Relaxed point defects in V5Ru (Cmmm)

Each is one defect in a periodic cell, named by the atoms that it adds and removes. Nearby atoms may have rearranged, and its site needn't be the most stable one. Unless it was free, the lattice is the bulk crystal's, which may come from another functional.

One V vacancy (Ru12V59), relaxed in r2SCAN:
71
Lattice="6.3826 -6.2603 -5.9321 -6.3826 -6.2603 -5.9321 -6.3826 6.2603 -5.9321" pbc="T T T"
V -6.383 -6.2 -17.735
V -6.383 -6.2 -14.891
V -8.441 -4.149 -14.885
V -4.324 -4.149 -14.885
Ru -4.262 -6.259 -13.359
V -8.499 -2.108 -13.359
V -4.266 -2.108 -13.359
V -2.116 -8.368 -13.335
V -6.383 -4.166 -13.297
V -2.13 -4.166 -13.341
V -2.12 -6.272 -11.866
V -4.248 -4.169 -11.879
V 0 -4.174 -11.862
V -6.383 -2.076 -11.874
V -2.115 -2.094 -11.869
V -2.059 -10.409 -11.809
V 0 -8.433 -11.813
V -2.16 -8.311 -10.381
Ru -4.264 -6.257 -10.381
Ru 0 -6.276 -10.381
V -6.383 -4.157 -10.381
V -2.132 -4.166 -10.381
V -8.511 -2.088 -10.381
V -4.254 -2.088 -10.381
V 0 -2.083 -10.381
Ru -10.635 -0.007 -10.381
Ru -6.383 0.004 -10.381
Ru -2.131 -0.007 -10.381
V 0 -8.433 -8.949
V -2.12 -6.272 -8.896
V 2.12 -6.272 -8.896
V -4.248 -4.169 -8.883
V 0 -4.174 -8.9
V -6.383 -2.076 -8.889
V -2.115 -2.094 -8.893
V 2.115 -2.094 -8.893
V -8.522 0.013 -8.894
V -4.243 0.013 -8.894
V -6.383 2.081 -8.898
V -6.383 -4.166 -7.465
Ru -4.262 -6.259 -7.404
Ru 0 -6.263 -7.418
Ru 4.262 -6.259 -7.404
V -2.13 -4.166 -7.421
V 2.13 -4.166 -7.421
V -4.266 -2.108 -7.403
V 0 -2.109 -7.408
Ru -6.383 -0.003 -7.412
Ru -2.12 0.001 -7.426
V -4.253 2.095 -7.409
V -6.383 4.151 -7.422
V -2.14 -6.248 -5.936
V 2.14 -6.248 -5.936
V 0 -4.179 -5.932
V -4.324 -4.149 -5.877
V -2.133 -2.095 -5.934
V 2.133 -2.095 -5.934
V -4.263 -0.011 -5.934
V 0 -0.01 -5.949
V -2.134 2.091 -5.947
V -4.268 4.167 -5.937
V -2.146 -4.166 -4.449
V 2.146 -4.166 -4.449
V -4.223 -2.051 -4.449
V 0 -2.099 -4.449
Ru -2.119 0.004 -4.449
V -4.251 2.094 -4.449
V -2.133 -2.095 -2.964
V 2.133 -2.095 -2.964
V -2.134 2.091 -2.951
V 0 -0.01 -2.949

One Ru vacancy (Ru11V60), relaxed in r2SCAN:
71
Lattice="6.3826 -6.2603 -5.9321 -6.3826 -6.2603 -5.9321 -6.3826 6.2603 -5.9321" pbc="T T T"
V -4.255 -8.272 -14.879
V -6.301 -6.26 -14.882
V -4.255 -4.249 -14.879
V -2.136 -8.354 -13.356
V -6.374 -4.166 -13.356
V -2.136 -4.166 -13.356
Ru -4.255 -6.26 -13.345
V -8.519 -2.094 -13.338
V -4.255 -2.102 -13.346
V -2.127 -6.26 -11.874
V -4.255 -4.158 -11.874
V -6.388 -2.079 -11.871
V -2.122 -2.079 -11.871
V -4.255 0 -11.86
V -10.638 -2.011 -11.816
V -12.684 0 -11.813
V -8.591 0 -11.813
V -0.017 -10.399 -10.381
V -2.128 -8.361 -10.381
Ru -4.255 -6.26 -10.381
Ru 0.001 -6.26 -10.381
V -6.382 -4.16 -10.381
V -2.128 -4.16 -10.381
V -8.494 -2.122 -10.381
V -4.255 -2.09 -10.381
V -0.017 -2.122 -10.381
Ru -6.398 0 -10.381
Ru -2.112 0 -10.381
V 0.008 -8.353 -8.896
V -2.127 -6.26 -8.888
V 2.128 -6.26 -8.898
V -4.255 -4.158 -8.888
V 0.008 -4.167 -8.896
V -6.388 -2.079 -8.892
V -2.122 -2.079 -8.892
V -8.591 0 -8.95
V -4.255 0 -8.902
V -6.388 2.079 -8.892
V -2.122 2.079 -8.892
Ru -4.255 -6.26 -7.417
Ru -0.004 -6.26 -7.413
Ru 4.259 -6.26 -7.413
V -6.374 -4.166 -7.406
V -2.136 -4.166 -7.406
V 2.128 -4.158 -7.414
V -4.255 -2.102 -7.416
V 0.008 -2.094 -7.424
Ru -6.386 0 -7.418
Ru -2.124 0 -7.418
V -4.255 2.102 -7.416
V -6.374 4.166 -7.406
V -4.255 -4.249 -5.883
V -0.005 -4.181 -5.939
V 4.26 -4.181 -5.939
V -6.375 -2.093 -5.934
V -2.136 -2.093 -5.934
V 2.128 -2.102 -5.942
V -4.255 0 -5.932
V -0.001 0 -5.942
V -6.375 2.093 -5.934
V -2.136 2.093 -5.934
V 2.128 -4.171 -4.449
V -2.111 -4.138 -4.449
V -4.255 -2.121 -4.449
V 0.001 -2.101 -4.449
Ru -2.129 0 -4.449
V -4.255 2.121 -4.449
V -2.136 -2.093 -2.964
V 2.128 -2.102 -2.956
V -0.001 0 -2.956
V -2.136 2.093 -2.964
